Relaxed structures: amorphous Sn53Zn30In17 oxide

A learned potential made each cell by melting and quenching, and DFT then relaxed it at 0 K.

A cell of the glass, with its volume free (In6O60Sn20Zn11), relaxed in r2SCAN+rVV10:
97
Lattice="10.7371 0 0 0 10.7371 0 0 0 10.7371" pbc="T T T"
Zn 6.319 6.315 0.007
O 4.875 7.733 0.194
O 5.397 0.197 0.383
Sn 3.34 0.752 0.381
O 9.84 7.283 0.414
Zn 3.073 8.27 0.736
O 0.043 1.705 1.253
O 1.615 7.231 1.343
O 2.418 4.521 1.37
In 6.101 9.004 1.414
Zn 6.948 1.246 1.472
In 4.428 3.674 1.514
Zn 0.068 8.623 1.466
In 8.834 5.976 1.695
O 7.015 7.1 1.847
O 3.1 9.892 1.759
O 3.203 1.933 2.044
Zn 1.338 3.031 1.952
O 10.428 4.823 2.296
O 8.38 1.991 2.571
O 7.089 10.349 2.629
O 5.806 2.604 2.718
Sn 2.417 5.946 2.774
O 10.215 9.881 2.768
O 4.442 5.46 2.9
Sn 10.103 1.182 3.086
O 7.517 5.049 3.27
O 5.222 8.399 3.344
Sn 6.051 6.479 3.535
O 0.966 2.16 3.653
O 10.117 7.197 3.713
Sn 3.385 9.392 3.672
Zn 4.173 2.013 3.792
Sn 7.403 3.114 3.926
O 2.671 7.525 4.017
O 4.535 0.177 4.226
Sn 10.259 5.177 4.245
O 1.563 4.914 4.292
Sn 6.519 10.284 4.51
O 9.301 3.369 4.6
Sn 10.363 9.041 4.575
O 1.725 9.948 4.59
O 10.242 0.429 5.055
O 7.026 1.392 5.198
O 3.285 2.646 5.343
O 8.26 9.362 5.345
In 1.653 1.208 5.405
O 6.334 3.805 5.521
O 6.601 6.731 5.469
O 3.977 5.585 5.991
Zn 2.85 7.249 5.967
O 5.609 9.395 6.015
O 9.691 5.433 6.139
Sn 2.379 4.261 6.181
O 0.798 2.867 6.519
Zn 9.669 3.387 6.512
O 0.006 8.636 6.466
Sn 5.837 5.362 6.742
O 1.524 6.066 6.692
In 9.156 0.139 6.767
Sn 6.679 2.53 7.083
In 7.047 8.285 7.058
Zn 4.407 10.46 7.149
O 2.568 0.449 7.247
O 8.582 2.015 7.367
Sn 10.553 6.802 7.359
O 3.046 8.526 7.381
O 7.677 4.37 7.763
O 5.178 3.812 7.852
O 5.796 1.056 8.019
O 8.656 7.268 8.127
O 10.685 0.331 8.24
O 2.446 3.76 8.171
O 5.773 6.755 8.203
O 8.147 9.839 8.242
Zn 1.361 2.193 8.392
Sn 1.584 9.81 8.4
O 5.439 9.344 8.552
O 0.496 8.116 8.934
O 10.61 5.527 8.984
Sn 4.177 7.843 8.952
Sn 3.901 4.275 9.34
Sn 8.992 4.416 9.25
O 10.26 2.894 9.438
O 3.021 6.217 9.444
Sn 6.668 10.653 9.468
Sn 9.177 8.507 9.671
O 1.681 0.899 9.927
O 2.966 9.384 9.854
Sn 10.101 1.065 10.238
Zn 1.117 6.456 10.204
O 7.986 1.161 10.422
O 3.996 2.535 10.362
O 7.4 8.975 10.506
O 5.198 4.811 10.724
O 7.949 5.158 10.714
O 10.228 9.875 10.699

A cell of the glass, with its volume free (In6O61Sn20Zn12), relaxed in r2SCAN+rVV10:
99
Lattice="10.7607 0 0 0 10.7607 0 0 0 10.7607" pbc="T T T"
Sn 2.448 5.99 0.047
In 7.797 5.941 0.338
O 6.691 4.172 0.528
O 4.199 6.848 0.608
O 0.757 10.358 0.559
O 9.444 3.988 0.69
O 9.657 6.744 0.708
O 9.059 1.106 0.895
O 1.623 7.806 0.878
Sn 7.445 9.427 1.068
O 6.49 1.415 1.246
Sn 4.628 1.939 1.264
Sn 7.94 2.812 1.368
Zn 0.56 3.451 1.367
O 6.956 7.559 1.368
Sn 2.522 9.569 1.425
O 1.569 5.059 1.587
O 4.007 3.66 1.836
O 3.423 0.623 2.131
Sn 10.391 0.28 2.212
Zn 5.161 7.357 2.222
O 9.31 9.168 2.285
Zn 9.936 7.148 2.479
O 3.934 8.801 2.634
O 0.487 2.087 2.737
O 5.947 5.75 2.93
O 6.768 9.947 2.867
O 1.243 10.157 3.207
Zn 1.645 5.777 3.293
O 8.21 3.021 3.357
Sn 4.535 4.415 3.545
O 8.859 6.005 3.663
In 4.824 10.369 3.706
O 9.128 0.519 3.87
Zn 2.018 1.381 3.886
O 3.441 6.066 3.902
O 0.548 7.215 3.87
O 5.593 1.596 4.031
Sn 8.332 9.42 4.143
Zn 10.121 2.965 4.255
O 3.178 3.241 4.555
Sn 7.037 5.812 4.604
O 0.426 4.67 4.71
O 7.158 7.863 4.695
Zn 0.95 8.952 4.716
Sn 7.513 1.668 4.826
O 3.362 0.562 5.032
O 5.819 4.218 5.038
Sn 10.026 6.328 5.281
O 9.81 8.688 5.318
O 4.677 9.002 5.415
O 0.935 2.083 5.526
O 7.246 10.38 5.588
In 3.777 7.076 5.672
Sn 4.498 2.081 5.925
O 9.055 2.445 5.887
Sn 1.826 3.922 6.036
O 8.301 5.487 6.157
O 2.135 8.512 6.309
O 6.399 2.017 6.475
O 2.343 5.825 6.548
O 5.728 6.694 6.481
Sn 6.385 8.722 6.47
Zn 3.272 10.06 6.562
O 10.463 6.865 7.103
Sn 10.512 1.783 7.184
O 3.368 3.238 7.153
Zn 9.652 8.863 7.353
O 4.159 0.693 7.525
O 0.508 3.741 7.612
O 7.873 8.021 7.608
O 9.625 0.035 7.694
Sn 7.28 6.029 7.861
Sn 1.491 7.124 7.889
Zn 7.313 2.711 8.019
O 6.341 4.303 8.218
O 5.232 9.129 8.157
O 1.394 1.142 8.279
O 9.216 2.559 8.742
O 0.576 8.777 8.736
O 3.154 7.146 8.981
O 6.893 1.088 9.116
In 2.569 2.77 9.053
Sn 5.139 0.199 9.191
O 8.749 5.529 9.168
Zn 1.635 10.357 9.299
Sn 10.275 4.267 9.435
O 0.845 5.932 9.5
In 8.85 0.585 9.56
O 6.214 6.597 9.552
Zn 5.335 4.628 9.832
Sn 4.771 8.008 9.821
O 3.459 4.472 9.934
O 4.143 1.722 10.115
O 3.312 9.75 10.184
O 0.918 3.103 10.278
O 8.747 9.408 10.312
In 10.578 8.315 10.614
O 5.779 9.649 10.697

A cell of the glass, with its volume free (In8O63Sn20Zn11), relaxed in r2SCAN+rVV10:
102
Lattice="10.805 0 0 0 10.805 0 0 0 10.805" pbc="T T T"
Sn 6.495 3.22 0.031
O 6.32 10.022 0.012
O 1.83 4.938 0.13
Sn 4.662 0.421 0.229
O 0.277 2.473 0.155
O 4.539 6.878 0.345
Zn 3.479 3.655 0.528
O 2.991 1.782 0.596
O 8.282 2.39 0.58
Sn 9.039 7.288 0.704
Zn 1.476 9.482 0.969
O 6.961 4.771 1.237
Zn 2.807 6.365 1.204
O 5.516 1.995 1.353
O 3.431 10.071 1.428
O 9.583 5.538 1.532
In 0.565 4.075 1.646
O 7.274 7.525 1.568
O 1.758 7.785 1.749
Zn 6.841 9.35 1.829
Sn 5.69 6.179 1.865
O 8.497 10.625 1.871
O 4.019 4.895 2.095
O 10.012 8.161 2.295
Zn 2.325 1.082 2.39
O 0.701 10.714 2.361
In 8.611 1.821 2.559
O 5.748 10.389 2.917
O 9.921 3.434 2.965
O 1.6 5.467 3.049
O 1.903 2.904 3.104
Sn 8.41 4.959 3.059
O 4.908 7.593 3.071
Zn 5.576 1.784 3.187
Sn 4.027 9.416 3.281
Sn 9.853 9.928 3.262
O 7.428 3.231 3.515
Sn 0.89 7.34 3.548
O 6.641 5.816 3.721
O 3.279 0.41 4.001
Sn 3.17 4.411 4.002
Zn 0.346 2.173 4.115
O 9.609 0.896 4.244
O 2.444 8.559 4.192
O 4.742 3.226 4.265
O 9.476 6.219 4.372
O 8.186 9.294 4.459
O 10.735 8.81 4.787
O 6.184 1.219 4.926
Zn 6.552 10.2 4.888
Sn 5.626 7.098 5.01
O 3.941 6.014 5.27
O 5.016 9.03 5.289
O 1.04 6.398 5.416
Zn 4.275 1.685 5.471
In 6.968 3.105 5.536
In 2.1 10.171 5.508
O 0.057 3.373 5.587
Sn 8.996 8.013 5.776
O 0.92 1.014 5.892
Sn 10.288 5.212 6.023
O 2.987 3.602 6.089
O 8.345 4.508 6.278
O 7.151 7.332 6.265
In 9.811 0.662 6.663
O 8.133 1.727 6.681
O 3.457 0.571 6.75
In 2.536 6.841 6.763
Sn 1.383 2.791 7.006
O 2.708 8.875 7.013
O 5.545 2.614 7.096
O 9.553 6.719 7.264
O 9.71 9.445 7.261
O 0.853 4.725 7.551
O 5.679 5.303 7.628
Sn 4.266 9.881 7.783
O 6.281 10.336 7.809
Sn 4.201 3.881 7.893
In 7.846 5.448 8.069
Sn 6.87 1.417 8.18
O 0.077 1.843 8.284
O 3.236 5.682 8.44
O 1.174 7.36 8.367
O 5.021 8.186 8.54
O 2.657 2.748 8.611
O 7.568 3.394 9.041
Sn 10.567 8.677 8.964
O 8.622 0.887 9.17
Zn 6.82 8.792 9.222
Sn 0.779 5.623 9.335
Sn 5.061 6.36 9.296
O 9.771 4.693 9.431
O 3.476 10.659 9.487
O 7.11 6.699 9.577
O 5.626 1.695 9.704
Sn 9.508 2.709 9.714
In 1.691 1.186 9.811
O 4.862 4.253 10.014
O 8.762 8.854 10.054
O 0.693 10.088 10.052
O 10.639 7.145 10.368
Zn 8.288 10.708 10.745

A cell of the glass, with its volume free (In6O60Sn20Zn11), relaxed in r2SCAN+rVV10:
97
Lattice="10.7099 0 0 0 10.7099 0 0 0 10.7099" pbc="T T T"
O 0.674 1.503 0.177
O 8.498 0.973 0.319
O 8.204 3.757 0.311
O 2.459 7.662 0.29
O 0.381 9.384 0.62
O 5.74 0.642 0.881
Sn 6.833 2.336 0.958
O 0.112 4.052 1.019
O 2.93 3.37 1.17
O 5.427 3.739 1.329
Sn 9.219 5.23 1.383
Sn 2.379 9.513 1.373
In 9.079 10.069 1.545
O 7.571 6.406 1.564
Zn 5.732 9.515 1.578
Sn 1.275 2.472 1.805
O 10.444 6.862 1.829
O 4.911 6.566 2.293
O 7.389 9.261 2.468
O 2.027 0.477 2.57
O 4.084 9.302 2.623
O 10.294 1.703 2.711
Sn 4.066 3.804 2.83
O 7.484 2.151 2.888
O 1.89 8.188 2.925
O 8.85 4.641 3.269
Sn 6.593 6.111 3.343
O 10.019 9.665 3.314
O 4.559 1.958 3.625
O 1.964 3.067 3.598
Sn 3.682 7.386 3.649
Sn 0.051 7.858 3.597
Zn 3.689 0.222 3.846
O 3.109 5.364 3.839
Zn 0.556 0.405 3.917
Sn 9.181 2.762 3.899
O 5.803 4.309 3.982
Zn 7.488 9.23 4.323
O 8.126 6.985 4.39
Sn 6.27 2.352 4.615
O 0.493 6.224 4.637
O 5.421 7.065 4.838
O 7.15 0.478 4.98
Sn 1.664 4.478 4.983
Zn 9.289 5.581 5.141
O 10.463 3.818 5.311
O 4.756 9.8 5.279
O 2.706 7.711 5.43
O 10.262 1.086 5.54
O 7.997 3.012 5.467
O 2.355 0.151 5.62
O 0.037 8.722 5.563
O 2.99 3.384 6.142
O 7.106 8.83 6.234
O 5.285 1.871 6.41
Sn 3.392 9.15 6.61
Sn 6.087 10.666 6.566
Sn 0.966 7.224 6.685
Sn 0.428 10.437 6.738
O 1.916 5.48 6.803
O 9.773 6.55 6.848
Sn 6.044 7.091 6.79
Sn 3.214 1.638 7.002
In 9.639 2.81 6.985
O 5.635 5.146 7.052
Zn 8.762 8.177 7.123
Zn 3.781 4.866 7.218
O 1.65 8.95 7.622
O 4.187 10.625 7.748
O 1.333 1.16 7.814
O 8.375 4.292 7.801
O 4.414 7.767 7.772
O 9.659 9.679 7.925
O 7.441 7.245 8.283
O 9.178 1.587 8.548
Zn 9.619 5.548 8.531
O 6.655 10.625 8.497
O 0.105 3.824 8.619
In 6.626 4.27 8.735
Zn 1.639 4.82 8.887
O 0.795 6.68 8.901
O 3.495 2.169 8.989
O 3.462 5.086 9.249
Sn 8.47 10.609 9.256
Zn 1.955 0.98 9.637
In 4.926 0.585 9.695
O 6.037 2.555 9.721
In 4.172 7.022 9.931
O 5.962 5.804 9.979
In 9.876 2.738 10.186
O 9.276 6.363 10.293
Zn 4.189 3.576 10.375
Sn 7.277 7.294 10.378
O 8.489 8.978 10.453
O 3.145 10.436 10.5
O 5.61 8.443 10.609
Sn 0.412 7.502 10.669

A cell of the glass, with its volume free (In6O60Sn20Zn11), relaxed in r2SCAN+rVV10:
97
Lattice="10.7698 0 0 0 10.7698 0 0 0 10.7698" pbc="T T T"
Sn 8.9 0.785 0.213
O 6.815 8.734 0.409
Sn 8.558 4.322 0.485
Sn 8.669 7.879 0.592
Zn 0.57 9.67 0.558
O 10.684 7.838 0.683
O 3.206 8 0.733
O 4.843 5.211 1.345
O 8.131 6.086 1.355
O 10.446 0.532 1.545
In 4.268 3.229 1.526
O 2.161 10.274 1.595
O 4.921 10.506 1.69
O 7.541 0.695 1.756
O 10.313 4.322 1.85
Zn 0.593 6.691 1.899
O 2.284 2.598 2.15
O 7.677 3.571 2.225
Sn 3.631 9.07 2.294
Sn 6.628 9.592 2.29
O 2.051 5.642 2.453
O 8.488 8.827 2.48
Sn 1.361 0.822 2.845
Zn 5.679 6.131 2.936
O 5.354 8.116 2.93
Sn 1.068 3.918 3.049
In 8.832 5.154 3.201
O 5.018 2.325 3.297
Sn 7.049 2.024 3.352
Zn 9.321 10.374 3.368
O 10.272 6.596 3.519
O 2.678 8.268 3.894
O 0.39 10.109 3.901
O 8.78 1.344 4.092
O 0.525 2.23 4.082
O 4.308 5.308 4.125
O 6.431 10.76 4.058
O 7.246 6.023 4.213
O 2.812 0.216 4.315
Sn 2.597 6.323 4.385
Zn 4.621 0.711 4.563
O 1.472 4.725 4.829
In 9.534 7.733 5.004
O 6.7 3.256 5.07
O 9.32 4.068 5.076
O 8.654 9.535 5.174
Sn 1.65 9.599 5.362
In 4.741 3.797 5.472
Sn 9.779 2.162 5.583
O 0.82 7.705 5.648
Sn 7.634 4.908 5.876
Sn 7.107 10.32 6.148
O 5.409 0.624 6.364
O 3.15 6.38 6.352
O 8.686 6.552 6.516
Zn 1.517 4.036 6.608
O 5.818 5.388 6.71
O 8.239 1.498 6.819
O 3.309 3.368 6.827
Zn 4.86 7.166 6.766
O 0.365 10.532 6.809
O 5.824 8.767 6.866
O 2.773 9.027 6.916
O 0.343 2.535 7.004
Sn 1.689 7.244 7.482
Zn 4.287 10.205 7.459
O 8.15 4.351 7.837
O 0.636 5.411 7.757
O 8.019 9.643 7.874
O 3.088 0.92 8.025
O 5.77 2.934 8.046
O 10.601 7.866 8.191
Sn 1.117 1.079 8.31
Sn 9.478 6.145 8.31
Sn 9.934 9.716 8.422
Sn 7.695 2.386 8.606
Sn 3.784 2.667 8.739
Sn 5.934 4.918 8.709
O 9.954 0.887 8.979
In 6.54 8.613 9.04
O 5.409 6.814 9.059
O 2.566 7.229 9.206
O 1.76 2.726 9.381
Zn 0.598 4.12 9.448
O 4.018 4.583 9.356
O 8.182 7.173 9.446
O 4.734 9.765 9.366
O 1.21 10.065 9.466
O 7.171 0.866 9.806
Zn 2.917 9.094 9.779
O 9.976 5.195 10.02
O 6.935 4.002 10.138
O 9.134 2.672 10.311
O 9.274 9.645 10.408
Zn 5.336 0.393 10.6
O 4.381 2.062 10.598
In 3.907 6.317 10.584
